Relaxed structures from a DFT study of an O vacancy near the interface of amorphous HfO2 on amorphous Al2O3

They can include metastable forms and reference structures, such as a clean host or a free molecule. Learned potentials proposed many of the starting structures, and made any amorphous part.

A periodic cell (Al52Hf40O157), relaxed in r2SCAN:
249
Lattice="11 0 0 0 11 0 0 0 23.3476" pbc="T T T"
O 2.679 2.745 0.018
Al 7.715 5.555 -0.001
Al 1.061 1.692 0.081
O 6.633 2.481 0.082
Hf 0.303 6.811 0.163
Hf 5.145 9.429 0.523
Hf 4.616 2.094 0.61
O 3.562 5.357 0.573
Hf 1.635 9.776 0.701
Hf 8.47 2.055 0.876
O 4.812 7.461 1.036
O 10.625 8.665 0.998
O 10.653 2.392 1.053
O 2.014 7.658 1.12
Hf 8.455 8.901 1.155
O 2.035 0.726 1.315
O 8.661 0.147 1.405
O 7.242 5.246 1.672
O 10.348 6.06 1.841
O 6.629 9.591 1.801
O 3.562 9.765 1.757
O 5.012 3.62 1.911
Hf 5.157 5.645 2.018
Hf 10.991 4.162 2.097
O 4.781 1.08 2.307
O 7.431 2.017 2.734
O 1.285 9.649 2.721
O 1.63 4.39 2.99
Hf 2.89 8.165 2.997
Hf 2.929 0.339 3.192
Hf 10.677 8.24 3.158
O 8.826 9.378 3.248
Hf 7.592 0.038 3.277
O 3.797 6.462 3.335
Hf 8.277 5.566 3.428
O 9.523 3.828 3.451
O 6.341 6.532 3.608
Hf 5.416 2.718 3.74
O 1.374 7.155 3.788
O 3.662 1.903 4.304
O 9.646 6.947 4.306
O 1.424 0.909 4.449
O 7.042 4.104 4.376
O 4.496 4.421 4.426
O 3.492 9.585 4.358
O 9.078 0.733 4.519
Hf 2.498 5.336 4.576
Hf 7.493 8.117 4.566
O 6.467 9.931 4.608
Hf 8.484 2.675 4.986
O 10.907 9.171 5.008
O 6.551 1.692 5.208
Hf 10.882 0.145 5.438
Hf 5.674 5.735 5.541
O 1.936 3.644 5.582
O 7.745 6.191 5.626
O 5.753 7.789 5.776
Hf 4.738 9.49 5.997
O 1.262 6.124 6.11
O 8.593 8.708 6.124
O 4.231 0.437 6.228
Hf 2.67 1.789 6.191
O 10.375 2.216 6.172
O 10.009 5.157 6.183
Hf 10.504 7.312 6.156
O 3.745 6.142 6.286
O 1.468 0.119 6.859
O 8.111 3.245 6.882
O 4.407 2.974 7.01
Hf 0.61 4.209 7.012
Hf 5.772 1.396 7.184
O 6.255 5.172 7.449
O 0.959 8.285 7.372
O 9.96 10.683 7.358
Hf 8.381 5.196 7.458
O 7.795 0.875 7.564
Hf 7.994 9.886 7.556
O 5.948 10.212 7.598
Hf 2.551 7.022 7.704
O 3.686 8.83 7.713
O 1.621 2.536 7.875
O 9.487 7.056 7.87
Hf 9.485 1.862 8.054
O 10.07 3.87 8.433
O 1.483 5.405 8.434
Hf 0.676 10.031 8.381
Hf 4.954 4.141 8.639
O 3.918 0.934 8.783
O 6.09 2.471 8.925
O 4.118 5.999 9.23
O 0.01 0.872 9.37
O 8.404 9.303 9.37
Hf 4.264 10.009 9.391
O 8.369 5.516 9.522
Hf 2.198 1.766 9.677
O 3.24 3.599 9.672
O 2.147 10.416 9.754
Hf 9.446 7.379 9.877
O 0.014 8.723 9.918
O 8.891 2.203 9.973
O 2.284 7.381 9.957
O 5.763 8.513 9.952
Hf 2.188 5.252 10.301
O 5.83 10.991 10.419
O 0.851 3.739 10.545
Hf 9.569 4.075 10.498
Hf 5.526 1.944 10.834
O 5.593 4.051 10.769
Hf 4.501 7.219 10.845
O 10.558 6.046 10.978
Hf 7.225 9.636 11.044
O 3.651 9.047 11.238
Hf 10.162 0.873 11.29
O 3.659 1.599 11.317
Hf 1.52 8.939 11.383
O 8.369 7.899 11.479
O 1.239 1.432 11.627
O 8.219 0.293 11.742
O 8.211 4.439 12.002
Al 6.489 4.814 12.02
O 3.228 5.961 11.994
O 6.123 6.553 11.995
O 10.143 2.737 12.106
O 10.932 10.113 12.098
Al 0.851 3.179 12.24
O 6.399 2.046 12.655
Al 2.688 1.194 12.766
Al 10.747 6.274 12.75
O 1.115 7.456 12.817
Al 7.479 7.349 12.957
O 6.831 9.112 12.987
O 0.654 4.786 13.079
O 2.077 10.415 13.206
Al 8.064 1.316 13.305
O 2.195 2.884 13.396
O 9.059 6.319 13.513
Al 2.744 6.581 13.625
O 4.18 0.605 13.678
O 9.782 0.724 13.657
O 6.546 4.596 13.798
Al 8.337 4.519 13.911
Al 0.277 10.633 13.874
O 3.534 8.176 13.986
Al 5.571 1.516 14.163
O 8.569 2.784 14.272
Al 3.527 9.979 14.268
O 6.977 0.465 14.509
O 4.35 5.869 14.485
Al 1.494 4.039 14.688
O 6.748 7.293 14.713
Al 6.819 9.705 14.665
O 0.81 1.133 14.914
Al 10.154 2.058 14.915
Al 4.894 7.526 15.021
Al 5.357 4.589 15.078
O 1.936 5.791 15.062
O 10.785 9.583 15.219
O 5.173 2.797 15.322
O 10.784 3.748 15.274
O 5.174 9.473 15.308
O 8.201 9.161 15.628
O 8.375 5.16 15.735
O 2.991 10.682 15.801
Al 8.181 7.274 15.878
O 2.353 3.119 16.003
Al 2.154 1.244 16.057
O 9.962 7.01 16.144
O 9.542 1.127 16.315
Al 10.178 5.103 16.368
Al 9.308 10.334 16.415
Al 0.037 8.375 16.483
O 4.341 7.404 16.695
O 5.832 4.831 16.816
Al 2.196 6.157 16.812
Al 4.363 10.187 16.994
Al 5.433 2.348 17.087
O 5.174 0.696 17.194
Al 7.61 4.492 17.22
O 1.572 7.812 17.175
O 7.187 2.714 17.311
O 0.68 5.338 17.273
O 7.357 7.223 17.479
Al 8.453 1.54 17.612
O 10.383 9.612 17.666
O 2.438 1.464 17.765
Al 2.511 3.317 17.781
O 9.518 4.202 17.823
Al 5.629 7.636 17.835
O 8.042 10.841 17.784
O 3.174 5.138 17.894
O 5.608 9.345 18.165
O 2.963 9.941 18.208
O 4.368 3.112 18.361
Al 4.918 4.939 18.415
Al 2.07 8.554 18.71
Al 0.065 4.933 18.928
O 7.529 5.01 18.916
O 1.122 3.432 18.972
Al 7.026 10.046 18.975
O 9.117 2.012 19.15
O 5.361 6.544 19.15
O 9.744 6.641 19.105
Al 2.775 0.395 19.215
Al 7.995 6.835 19.202
Al 10.718 10.252 19.298
Al 8.694 3.776 19.527
O 0.958 0.448 19.609
O 1.133 6.117 19.825
O 7.779 8.676 19.796
O 0.615 8.8 19.771
O 3.096 7.847 19.904
Al 1.081 2.143 20.171
O 5.282 4.389 20.205
O 6.777 0.329 20.291
O 2.835 1.874 20.279
Al 10.862 7.267 20.258
Al 3.973 3.191 20.391
O 10.093 4.347 20.474
O 4.006 10.52 20.47
O 9.541 10.81 20.451
Al 8.338 1.263 20.6
Al 2.683 6.238 20.689
O 7.688 2.969 20.787
Al 5.747 5.952 20.94
O 7.388 6.625 20.93
O 2.906 4.454 21.143
Al 4.112 8.763 21.085
Al 5.269 0.439 21.278
O 5.017 2.253 21.525
O 4.34 6.82 21.635
Al 7.546 8.294 21.622
O 0.451 2.455 21.81
Al 6.408 3.356 21.845
O 10.322 7.21 21.905
O 5.816 9 21.869
Al 10.393 3.88 22.148
Al 9.766 10.759 22.209
O 8.882 1.29 22.348
O 1.955 6.518 22.3
O 6.26 4.987 22.482
O 8.61 9.488 22.513
O 3.236 8.949 22.686
Al 2.444 4.465 22.885
O 0.413 10.966 22.871
O 5.011 0.269 23.033
O 8.97 4.228 23.174
O 0.636 4.655 23.298
Al 3.409 7.057 23.265
O 7.74 7.347 23.344

A periodic cell (Al52Hf40O157), relaxed in r2SCAN:
249
Lattice="11 0 0 0 11 0 0 0 23.3476" pbc="T T T"
Al 7.734 5.696 0.006
Al 3.315 7.303 0.019
Al 1.474 2.034 0.145
O 0.779 4.59 0.11
Hf 10.986 6.633 0.158
O 2.367 0.533 0.539
Hf 4.775 2.3 0.454
O 9.747 3.021 0.566
O 3.74 5.615 0.58
O 7.02 7.221 0.649
Hf 1.352 9.785 0.554
Hf 8.226 1.796 0.793
Hf 4.604 10.04 1.003
O 1.673 7.78 1.145
Hf 8.032 8.902 1.128
O 9.916 8.104 1.202
O 4.427 7.905 1.373
O 8.556 10.935 1.471
O 7.462 4.973 1.623
Hf 5.388 5.879 1.847
O 5.081 3.776 1.94
O 6.304 9.789 1.948
O 4.501 1.108 2.03
O 10.167 5.601 2.031
Hf 0.078 3.831 2.173
O 3.127 9.973 2.36
O 0.607 10.074 2.403
O 7.125 1.788 2.61
Hf 2.428 0.898 2.804
Hf 2.918 8.001 3.041
O 1.677 4.4 3.07
Hf 10.661 8.393 3.132
O 8.47 9.065 3.215
Hf 8.46 5.277 3.339
O 3.934 6.304 3.343
Hf 7.428 10.926 3.42
O 6.627 6.496 3.507
O 9.587 3.486 3.56
Hf 5.391 2.695 3.67
O 1.21 7.237 3.69
O 3.576 1.887 4.16
O 9.447 6.977 4.185
O 7.12 3.974 4.352
O 9.03 0.584 4.492
O 1.316 0.964 4.457
O 4.554 4.261 4.623
Hf 2.641 5.172 4.622
Hf 7.499 7.947 4.757
O 3.321 8.755 4.801
O 6.454 9.796 4.837
O 10.797 9.16 5.003
O 6.515 1.559 5.134
Hf 8.452 2.527 5.071
Hf 10.833 0.113 5.466
O 1.962 3.533 5.6
Hf 5.734 5.586 5.659
O 7.766 6.059 5.768
O 5.78 7.612 5.876
O 1.334 6.058 6.041
Hf 4.685 9.317 6.047
O 4.231 0.301 6.09
Hf 2.681 1.659 6.148
O 10.059 5.071 6.109
Hf 10.539 7.188 6.08
O 10.328 2.104 6.194
O 8.632 8.571 6.259
O 3.817 5.941 6.434
O 1.459 0.022 6.819
O 8.11 3.177 6.924
O 4.383 2.837 7.015
Hf 0.64 4.132 7.005
Hf 5.704 1.262 7.188
O 0.942 8.213 7.313
O 9.936 10.631 7.387
O 7.771 0.828 7.491
O 6.281 5.024 7.533
Hf 8.439 5.111 7.492
Hf 7.948 9.84 7.567
Hf 2.556 6.954 7.684
O 5.905 10.146 7.717
O 1.612 2.431 7.843
O 3.702 8.713 7.822
O 9.643 6.892 7.869
Hf 9.463 1.794 8.088
O 10.083 3.811 8.423
O 1.503 5.328 8.404
Hf 0.667 9.941 8.358
O 3.866 0.807 8.667
Hf 4.912 4.032 8.657
O 6.033 2.345 8.942
O 4.123 5.904 9.286
O 0.004 0.814 9.371
O 8.402 9.241 9.357
Hf 4.283 9.94 9.418
O 8.376 5.479 9.541
Hf 2.211 1.666 9.63
O 3.196 3.518 9.686
O 2.132 10.347 9.747
O 2.24 7.311 9.927
Hf 9.447 7.326 9.861
O 0.005 8.681 9.906
O 8.875 2.174 9.99
O 5.792 8.451 10
Hf 2.182 5.223 10.296
O 5.841 10.935 10.44
Hf 9.584 4.047 10.518
O 0.797 3.761 10.551
O 5.613 3.981 10.784
Hf 5.594 1.881 10.887
Hf 4.532 7.141 10.858
O 10.543 6.034 10.997
Hf 7.247 9.591 11.056
O 3.642 8.961 11.231
Hf 10.182 0.841 11.297
O 3.708 1.499 11.258
Hf 1.524 8.891 11.357
O 8.381 7.858 11.486
O 1.276 1.432 11.599
O 8.233 0.268 11.754
O 8.237 4.413 12.033
Al 6.508 4.75 12.046
O 3.213 5.938 11.999
O 6.138 6.491 12.009
O 10.164 2.698 12.119
O 10.966 10.1 12.091
Al 0.872 3.165 12.229
Al 2.731 1.193 12.738
O 6.451 2.054 12.705
Al 10.745 6.26 12.763
O 1.112 7.439 12.818
Al 7.483 7.315 12.965
O 6.832 9.079 12.988
O 0.652 4.767 13.089
O 2.114 10.428 13.201
Al 8.1 1.302 13.326
O 2.24 2.894 13.366
O 9.064 6.309 13.544
Al 2.735 6.585 13.62
O 4.23 0.616 13.659
O 9.809 0.709 13.666
O 6.567 4.576 13.835
Al 0.323 10.642 13.862
Al 8.357 4.513 13.954
O 3.526 8.175 13.986
Al 5.608 1.516 14.205
O 8.609 2.779 14.287
Al 3.557 9.99 14.262
O 7.008 0.444 14.526
O 4.357 5.85 14.473
Al 1.516 4.066 14.678
O 6.737 7.279 14.721
Al 6.816 9.68 14.664
O 0.853 1.171 14.877
Al 10.204 2.087 14.899
Al 4.879 7.514 15.013
Al 5.369 4.591 15.109
O 1.938 5.818 15.065
O 10.805 9.598 15.193
O 10.815 3.78 15.31
O 5.16 9.47 15.293
O 5.198 2.792 15.369
O 8.213 9.141 15.608
O 8.399 5.168 15.773
O 3.025 10.762 15.779
Al 8.184 7.264 15.876
Al 2.169 1.312 16.047
O 2.382 3.168 15.994
O 9.961 7.04 16.185
O 9.629 1.175 16.307
Al 9.31 10.378 16.34
Al 10.22 5.141 16.41
Al 0.036 8.416 16.487
O 4.284 7.333 16.678
Al 2.255 6.226 16.806
O 5.834 4.85 16.861
Al 4.312 10.283 17.005
Al 5.474 2.387 17.143
O 1.599 7.888 17.151
O 5.251 0.719 17.263
O 7.226 2.792 17.334
Al 7.622 4.584 17.294
O 0.708 5.444 17.318
O 7.315 7.147 17.459
Al 8.497 1.609 17.555
O 10.35 9.676 17.62
O 7.998 10.93 17.595
O 2.457 1.529 17.758
Al 2.517 3.367 17.791
Al 5.583 7.617 17.812
O 9.559 4.288 17.89
O 3.181 5.155 17.892
O 5.509 9.335 18.045
O 2.925 10.065 18.215
O 4.398 3.15 18.418
Al 4.898 4.959 18.443
Al 2.078 8.649 18.68
Al 6.892 10.2 18.714
O 1.147 3.514 18.961
Al 0.125 5.009 18.991
O 7.582 5.059 19.025
O 9.125 2.009 19.126
O 5.299 6.569 19.174
Al 7.974 6.893 19.216
Al 10.685 10.354 19.239
Al 2.673 0.515 19.268
O 9.715 6.715 19.282
O 7.665 8.79 19.497
O 0.842 0.615 19.602
Al 8.808 3.797 19.565
O 0.625 8.928 19.667
O 1.119 6.226 19.896
O 3.046 7.959 19.946
O 6.708 0.429 20.067
Al 0.989 2.298 20.248
O 2.744 2.019 20.303
O 5.354 4.431 20.276
Al 10.899 7.447 20.302
O 9.388 10.709 20.348
Al 3.958 3.241 20.428
Al 8.275 1.25 20.529
O 10.251 4.194 20.54
O 3.791 10.686 20.528
Al 2.659 6.372 20.757
O 7.832 3.015 20.856
Al 5.683 6.089 20.998
O 7.269 6.907 20.982
O 2.994 4.619 21.136
Al 3.98 8.939 21.133
Al 5.306 0.317 21.238
Al 7.227 8.646 21.199
O 5.062 2.256 21.453
O 5.675 9.385 21.465
Al 6.391 3.493 21.638
O 4.333 7.042 21.727
O 0.524 2.442 21.979
O 10.62 7.757 21.97
Al 9.48 10.488 22.089
O 8.543 0.976 22.296
Al 10.366 3.882 22.369
O 6.324 5.085 22.447
O 1.946 6.511 22.413
O 8.26 9.275 22.477
O 9.372 5.42 22.778
O 3.204 9.114 22.815
O 0.017 10.531 22.786
Al 2.547 4.748 22.913
O 5.256 0.388 23.029
O 6.685 2.722 23.298
O 2.977 3.038 23.272

A periodic cell (Al52Hf40O157, charge +1, net moment 1 μB), relaxed in r2SCAN:
249
Lattice="11 0 0 0 11 0 0 0 23.3476" pbc="T T T"
O 2.696 2.781 0.022
Al 1.073 1.688 0.102
O 6.636 2.559 0.098
Hf 0.3 6.943 0.063
Al 7.839 5.464 0.154
O 8.051 7.184 0.41
O 3.671 5.355 0.523
Hf 5.103 9.486 0.493
Hf 4.619 2.132 0.617
Hf 1.615 9.685 0.656
Hf 8.492 2.083 0.877
O 4.872 7.487 1.026
Hf 8.499 8.96 1.018
O 10.681 2.408 1.074
O 10.577 8.703 1.087
O 2.088 7.606 1.174
O 2.041 0.715 1.307
O 8.739 0.159 1.416
O 6.664 9.687 1.659
O 7.311 5.05 1.792
O 3.582 9.751 1.769
O 10.455 6.18 1.917
O 4.988 3.635 1.981
Hf 5.221 5.651 1.964
Hf 0.009 4.224 2.051
O 4.779 1.079 2.309
O 1.321 9.583 2.739
O 7.418 1.948 2.772
O 1.638 4.39 2.981
Hf 2.98 8.117 2.978
Hf 10.808 8.148 3.141
O 8.694 9.053 3.116
Hf 2.887 0.311 3.154
Hf 7.559 10.96 3.196
O 3.904 6.396 3.349
O 9.529 3.75 3.434
O 6.511 6.596 3.533
Hf 8.245 5.361 3.607
Hf 5.373 2.66 3.774
O 1.452 7.116 3.822
O 9.472 6.952 4.233
O 3.611 1.875 4.298
O 3.496 9.556 4.355
O 9.044 0.546 4.476
O 1.394 0.85 4.452
O 7.04 4.019 4.47
O 4.5 4.358 4.542
Hf 2.519 5.282 4.585
O 6.463 9.884 4.585
Hf 7.463 8.092 4.667
Hf 8.468 2.506 4.995
O 10.854 9.08 4.972
O 6.518 1.631 5.247
Hf 10.869 0.066 5.434
O 1.903 3.608 5.578
Hf 5.63 5.705 5.62
O 7.692 6.136 5.696
O 5.718 7.761 5.787
Hf 4.682 9.474 6.009
O 10.3 2.098 6.12
O 9.966 5.108 6.123
O 1.224 6.082 6.1
Hf 10.449 7.242 6.145
O 4.206 0.412 6.214
Hf 2.633 1.742 6.189
O 8.577 8.654 6.191
O 3.712 6.138 6.308
O 1.442 0.064 6.857
O 8.104 3.178 6.873
O 4.357 2.932 7.05
Hf 0.592 4.197 7.009
Hf 5.726 1.364 7.223
O 0.885 8.246 7.354
O 9.932 10.642 7.36
O 6.208 5.108 7.478
Hf 8.357 5.114 7.477
O 7.767 0.856 7.622
Hf 7.961 9.878 7.589
O 5.917 10.183 7.596
Hf 2.493 7.013 7.713
O 3.638 8.815 7.711
O 1.555 2.499 7.861
O 9.494 6.961 7.874
Hf 9.478 1.824 8.065
O 10.04 3.847 8.408
O 1.46 5.374 8.427
Hf 0.641 9.992 8.394
O 3.866 0.884 8.742
Hf 4.897 4.095 8.688
O 6.051 2.437 8.965
O 4.09 5.969 9.248
O 10.986 0.833 9.376
O 8.388 9.277 9.379
Hf 4.237 9.979 9.402
O 8.337 5.475 9.531
Hf 2.179 1.732 9.663
O 3.171 3.582 9.686
O 2.119 10.386 9.761
Hf 9.418 7.349 9.878
O 2.233 7.366 9.923
O 10.978 8.701 9.926
O 8.886 2.188 9.982
O 5.751 8.492 9.95
Hf 2.135 5.256 10.314
O 5.81 10.969 10.407
O 0.787 3.747 10.541
Hf 9.55 4.056 10.514
O 5.554 4.021 10.808
Hf 4.506 7.183 10.847
Hf 5.55 1.913 10.885
O 10.536 6.042 10.983
Hf 7.208 9.625 11.054
O 3.632 9.006 11.229
Hf 10.151 0.864 11.306
O 3.666 1.566 11.285
Hf 1.503 8.927 11.382
O 8.345 7.882 11.477
O 1.242 1.44 11.615
O 8.203 0.287 11.755
O 8.198 4.424 12.022
O 3.202 5.972 11.986
O 6.112 6.526 12.002
O 10.137 2.724 12.129
Al 6.471 4.783 12.052
O 10.938 10.117 12.101
Al 0.847 3.179 12.236
O 6.42 2.058 12.695
Al 2.698 1.203 12.754
Al 10.732 6.277 12.757
O 1.099 7.459 12.816
Al 7.462 7.338 12.957
O 6.809 9.106 12.985
O 0.661 4.796 13.065
O 2.09 10.424 13.204
Al 8.072 1.31 13.334
O 2.213 2.903 13.376
O 9.044 6.322 13.518
O 4.208 0.611 13.645
Al 2.731 6.594 13.618
O 9.787 0.719 13.667
O 6.539 4.578 13.831
Al 8.332 4.515 13.937
Al 0.297 10.646 13.874
O 3.531 8.183 13.981
Al 5.582 1.517 14.19
O 8.578 2.783 14.293
Al 3.544 9.994 14.26
O 6.98 0.455 14.532
O 4.349 5.852 14.468
Al 1.507 4.072 14.675
O 6.736 7.305 14.709
Al 6.814 9.688 14.67
O 0.842 1.167 14.879
Al 10.183 2.086 14.898
Al 4.879 7.512 15.01
Al 5.343 4.577 15.108
O 1.939 5.82 15.058
O 10.802 9.609 15.219
O 10.797 3.779 15.264
O 5.162 9.478 15.317
O 5.177 2.769 15.383
O 8.215 9.166 15.618
O 8.385 5.177 15.742
O 3.043 10.771 15.783
Al 8.193 7.276 15.854
Al 2.167 1.308 16.041
O 2.367 3.17 15.997
O 9.974 7.025 16.129
O 9.625 1.174 16.321
Al 10.204 5.133 16.369
Al 9.313 10.378 16.384
Al 0.03 8.399 16.487
O 4.291 7.345 16.675
O 5.831 4.849 16.84
Al 2.248 6.199 16.807
Al 4.347 10.239 16.994
Al 5.471 2.356 17.154
Al 7.618 4.559 17.248
O 1.573 7.842 17.167
O 7.218 2.772 17.334
O 0.716 5.36 17.268
O 5.233 0.696 17.367
O 7.331 7.197 17.434
Al 8.522 1.628 17.588
O 2.484 1.518 17.75
O 10.361 9.647 17.652
O 8.021 10.947 17.675
Al 2.514 3.366 17.786
O 9.533 4.25 17.839
Al 5.601 7.616 17.795
O 3.191 5.153 17.921
O 5.55 9.325 18.087
O 2.94 9.985 18.182
O 4.412 3.149 18.428
Al 4.939 4.959 18.451
Al 2.069 8.589 18.695
Al 6.91 10.207 18.79
Al 0.092 4.958 18.921
O 1.129 3.455 18.976
O 7.55 5.071 18.964
O 9.739 6.722 19.057
Al 2.78 0.435 19.201
O 9.135 2.057 19.159
O 5.377 6.564 19.154
Al 7.999 6.911 19.155
Al 10.725 10.297 19.269
O 0.962 0.496 19.581
Al 8.718 3.821 19.552
O 7.745 8.835 19.564
O 0.622 8.848 19.744
O 1.137 6.158 19.811
O 3.104 7.87 19.879
O 6.759 0.379 20.24
Al 1.099 2.173 20.182
Al 10.864 7.316 20.215
O 2.852 1.901 20.282
O 5.346 4.431 20.302
Al 4.001 3.218 20.394
O 3.996 10.548 20.445
O 9.545 10.85 20.427
O 10.117 4.403 20.491
Al 8.329 1.301 20.59
Al 2.696 6.262 20.666
O 7.717 3.011 20.813
O 7.39 6.875 20.927
Al 5.819 6.037 20.97
O 2.924 4.48 21.115
Al 4.099 8.794 21.057
Al 5.255 0.475 21.259
Al 7.474 8.608 21.295
O 5.037 2.286 21.532
O 4.384 6.876 21.625
O 0.464 2.473 21.82
Al 6.404 3.438 21.825
O 10.268 7.223 21.83
O 5.813 9.118 21.799
Al 10.455 3.92 22.156
Al 9.795 10.797 22.169
O 2.006 6.504 22.295
O 8.847 1.281 22.358
O 8.559 9.515 22.41
O 6.416 5.085 22.505
O 3.281 8.952 22.682
Al 2.468 4.51 22.869
O 0.401 10.988 22.876
O 4.987 0.319 23.018
O 9.059 4.166 23.253
O 0.67 4.703 23.314
Al 3.447 7.07 23.254

A periodic cell (Al52Hf40O157, charge +2), relaxed in r2SCAN:
249
Lattice="11 0 0 0 11 0 0 0 23.3476" pbc="T T T"
O 2.661 2.773 0.031
Al 1.053 1.696 0.088
O 6.606 2.575 0.085
Al 7.819 5.435 0.176
Hf 0.304 6.798 0.153
O 8.097 7.14 0.439
O 3.642 5.36 0.524
Hf 5.089 9.504 0.481
Hf 4.606 2.152 0.617
Hf 1.613 9.783 0.693
Hf 8.451 2.08 0.864
O 10.632 8.672 1.034
Hf 8.515 8.937 0.977
O 10.663 2.377 1.071
O 4.771 7.521 1.076
O 2.006 7.65 1.105
O 1.993 0.71 1.321
O 8.749 0.149 1.38
O 6.675 9.664 1.602
O 3.547 9.781 1.747
O 7.291 5.015 1.806
O 10.418 6.084 1.909
O 4.96 3.645 1.993
Hf 5.208 5.647 1.97
Hf 10.99 4.141 2.106
O 4.736 1.092 2.302
O 7.383 1.92 2.743
O 1.315 9.602 2.734
Hf 2.993 8.11 2.934
O 1.633 4.365 2.991
O 8.718 9.04 3.071
Hf 2.893 0.313 3.199
Hf 10.807 8.177 3.163
Hf 7.588 10.943 3.17
O 3.892 6.389 3.35
O 9.514 3.716 3.471
O 6.506 6.593 3.511
Hf 8.235 5.348 3.616
Hf 5.362 2.657 3.785
O 1.452 7.118 3.767
O 9.478 6.945 4.219
O 3.604 1.88 4.318
O 3.492 9.526 4.327
O 9.037 0.541 4.471
O 1.385 0.851 4.456
O 7.029 4.005 4.472
O 6.463 9.874 4.519
O 4.492 4.357 4.555
Hf 2.509 5.281 4.597
Hf 7.45 8.091 4.645
Hf 8.439 2.491 5.028
O 10.857 9.088 4.962
O 6.499 1.627 5.259
Hf 10.862 0.084 5.454
O 1.896 3.607 5.592
Hf 5.616 5.707 5.63
O 7.679 6.131 5.682
O 5.721 7.767 5.775
Hf 4.652 9.453 6.025
O 10.28 2.093 6.134
O 9.943 5.114 6.14
O 1.2 6.089 6.078
O 4.195 0.393 6.192
Hf 2.638 1.75 6.23
Hf 10.414 7.239 6.155
O 8.572 8.662 6.16
O 3.695 6.16 6.298
O 1.429 0.064 6.869
O 8.082 3.175 6.893
Hf 0.569 4.193 7.012
O 4.342 2.918 7.058
Hf 5.709 1.343 7.233
O 0.852 8.243 7.355
O 9.92 10.634 7.364
O 6.188 5.106 7.48
Hf 8.336 5.112 7.494
O 7.754 0.844 7.624
Hf 7.955 9.865 7.585
O 5.911 10.164 7.57
Hf 2.462 7.016 7.712
O 3.611 8.817 7.711
O 1.526 2.5 7.87
O 9.446 6.975 7.877
Hf 9.459 1.822 8.089
O 10.02 3.846 8.418
O 1.44 5.372 8.416
Hf 0.621 9.989 8.408
O 3.825 0.865 8.707
Hf 4.885 4.085 8.706
O 6.028 2.417 8.974
O 4.078 5.959 9.256
O 10.962 0.828 9.386
O 8.366 9.277 9.382
Hf 4.206 9.973 9.419
O 8.315 5.472 9.54
Hf 2.16 1.728 9.669
O 3.151 3.577 9.68
O 2.096 10.384 9.776
Hf 9.392 7.349 9.888
O 2.212 7.365 9.906
O 10.956 8.698 9.934
O 8.862 2.188 9.997
O 5.725 8.491 9.951
Hf 2.122 5.256 10.308
O 5.787 10.966 10.393
O 0.771 3.755 10.549
Hf 9.531 4.059 10.531
O 5.539 4.009 10.817
Hf 5.551 1.905 10.905
Hf 4.492 7.176 10.854
O 10.505 6.042 10.995
Hf 7.185 9.626 11.057
O 3.607 8.997 11.236
Hf 10.131 0.865 11.323
O 3.657 1.559 11.271
Hf 1.479 8.924 11.392
O 8.317 7.883 11.48
O 1.23 1.442 11.617
O 8.178 0.287 11.765
O 8.177 4.423 12.039
O 3.172 5.975 11.982
O 6.09 6.515 12.012
O 10.125 2.727 12.138
Al 6.447 4.772 12.072
O 10.925 10.119 12.109
Al 0.836 3.183 12.242
O 6.412 2.06 12.715
Al 2.69 1.203 12.75
Al 10.705 6.277 12.768
O 1.074 7.459 12.821
Al 7.438 7.336 12.961
O 6.78 9.104 12.985
O 0.641 4.798 13.077
O 2.076 10.428 13.218
Al 8.057 1.304 13.353
O 2.205 2.906 13.379
O 9.017 6.328 13.532
O 4.209 0.602 13.62
Al 2.7 6.595 13.616
O 9.774 0.72 13.673
O 6.511 4.555 13.852
Al 0.286 10.65 13.885
Al 8.307 4.51 13.955
O 3.512 8.179 13.982
Al 5.569 1.507 14.199
O 8.564 2.779 14.308
Al 3.538 9.997 14.261
O 6.962 0.443 14.548
O 4.324 5.829 14.461
Al 1.487 4.089 14.678
O 6.706 7.305 14.711
Al 6.789 9.673 14.675
O 0.831 1.176 14.884
Al 10.173 2.092 14.905
Al 4.849 7.489 15.004
Al 5.307 4.551 15.123
O 1.917 5.835 15.066
O 10.784 9.612 15.225
O 10.782 3.786 15.281
O 5.136 9.471 15.329
O 5.156 2.727 15.426
O 8.193 9.16 15.623
O 8.367 5.177 15.752
O 3.071 10.825 15.78
Al 8.17 7.273 15.852
Al 2.158 1.339 16.035
O 2.355 3.195 16
O 9.949 7.026 16.146
O 9.626 1.179 16.33
Al 10.196 5.146 16.38
Al 9.287 10.383 16.387
Al 0.006 8.401 16.49
O 4.23 7.298 16.666
O 5.8 4.851 16.848
Al 2.265 6.222 16.811
Al 4.319 10.25 17.004
Al 5.47 2.331 17.198
O 1.548 7.852 17.175
Al 7.587 4.587 17.257
O 0.715 5.376 17.28
O 7.209 2.789 17.352
O 7.288 7.182 17.423
O 5.276 0.658 17.505
Al 8.519 1.644 17.587
O 2.493 1.542 17.745
O 10.329 9.642 17.655
O 7.995 10.971 17.663
Al 2.487 3.389 17.788
Al 5.552 7.591 17.779
O 9.523 4.294 17.868
O 3.173 5.152 17.956
O 5.477 9.291 18.062
O 2.897 10 18.173
O 4.412 3.149 18.457
Al 4.926 4.954 18.467
Al 2.033 8.605 18.696
Al 6.79 10.282 18.719
Al 0.076 4.964 18.925
O 1.102 3.46 18.979
O 7.515 5.092 18.977
O 9.683 6.784 19.12
Al 2.75 0.449 19.192
O 9.122 2.077 19.164
O 5.341 6.566 19.163
Al 7.946 6.956 19.153
Al 10.69 10.303 19.26
O 7.635 8.89 19.512
O 0.928 0.507 19.555
Al 8.692 3.844 19.556
O 1.094 6.167 19.832
O 0.601 8.871 19.765
O 3.063 7.874 19.883
O 6.711 0.4 20.242
Al 1.066 2.171 20.169
Al 10.842 7.342 20.249
O 2.817 1.905 20.288
O 5.322 4.444 20.338
Al 3.97 3.221 20.39
O 3.957 10.562 20.438
O 9.51 10.856 20.419
O 10.091 4.416 20.51
Al 8.289 1.312 20.573
Al 2.662 6.259 20.66
O 7.685 3.025 20.809
O 7.35 6.936 20.933
Al 5.795 6.068 20.978
O 2.893 4.482 21.116
Al 4.041 8.818 21.052
Al 7.4 8.683 21.235
Al 5.209 0.499 21.256
O 4.996 2.302 21.542
O 4.349 6.899 21.638
O 0.436 2.447 21.815
Al 6.361 3.468 21.801
O 5.749 9.14 21.808
O 10.387 7.335 21.919
Al 10.412 3.873 22.151
Al 9.749 10.807 22.157
O 8.82 1.296 22.342
O 1.973 6.484 22.309
O 8.51 9.518 22.383
O 6.397 5.11 22.515
O 3.189 8.981 22.671
Al 2.451 4.497 22.866
O 0.381 10.952 22.856
O 4.937 0.333 23.019
Al 3.417 7.073 23.245
O 9.032 4.138 23.256
O 0.632 4.664 23.316
